Relaxed structures: AsTe2

A uniaxial stress strained AsTe2 along [100]. Positive strain is tensile. The atoms and the rest of the lattice relaxed, so that the only stress is the imposed one.

AsTe2 (C2/m), relaxed in rev-vdW-DF2 (VASP):
{"group": "C2/m", "cell": {"a": 17.517, "b": 4.134, "c": 12.918, "beta": 128.19}, "sites": [["As", "4i", 0.1278, 0, 0.4263], ["As", "4i", 0.1945, 0, 0.0702], ["Te", "4i", 0.0394, 0.5, 0.9323], ["Te", "4i", 0.0999, 0.5, 0.5622], ["Te", "4i", 0.1581, 0, 0.8367], ["Te", "4i", 0.1953, 0.5, 0.3393]]}

AsTe2 (C2/m), -1% uniaxial strain along [100], relaxed in rev-vdW-DF2 (VASP):
{"group": "C2/m", "cell": {"a": 17.342, "b": 4.15, "c": 12.895, "beta": 127.66}, "sites": [["As", "4i", 0.1279, 0, 0.4281], ["As", "4i", 0.1931, 0, 0.069], ["Te", "4i", 0.039, 0.5, 0.9312], ["Te", "4i", 0.1005, 0.5, 0.5639], ["Te", "4i", 0.1592, 0, 0.8374], ["Te", "4i", 0.195, 0.5, 0.3396]]}

AsTe2 (C2/m), -2% uniaxial strain along [100], relaxed in rev-vdW-DF2 (VASP):
{"group": "C2/m", "cell": {"a": 17.167, "b": 4.167, "c": 12.874, "beta": 127.11}, "sites": [["As", "4i", 0.1281, 0, 0.4301], ["As", "4i", 0.1918, 0, 0.0677], ["Te", "4i", 0.0387, 0.5, 0.9301], ["Te", "4i", 0.101, 0.5, 0.5656], ["Te", "4i", 0.1603, 0, 0.838], ["Te", "4i", 0.1947, 0.5, 0.3398]]}

AsTe2 (C2/m), -3% uniaxial strain along [100], relaxed in rev-vdW-DF2 (VASP):
{"group": "C2/m", "cell": {"a": 16.992, "b": 4.183, "c": 12.855, "beta": 126.51}, "sites": [["As", "4i", 0.1283, 0, 0.4322], ["As", "4i", 0.1903, 0, 0.0664], ["Te", "4i", 0.0382, 0.5, 0.9289], ["Te", "4i", 0.1014, 0.5, 0.5675], ["Te", "4i", 0.1617, 0, 0.8388], ["Te", "4i", 0.1943, 0.5, 0.3401]]}

AsTe2 (C2/m), -3% uniaxial strain along [100], other dimensions held, relaxed in rev-vdW-DF2 (VASP):
{"group": "C2/m", "cell": {"a": 16.992, "b": 4.134, "c": 12.773, "beta": 127.35}, "sites": [["As", "4i", 0.1263, 0, 0.4275], ["As", "4i", 0.1929, 0, 0.0701], ["Te", "4i", 0.0387, 0.5, 0.9295], ["Te", "4i", 0.102, 0.5, 0.5668], ["Te", "4i", 0.158, 0, 0.8361], ["Te", "4i", 0.1943, 0.5, 0.3385]]}
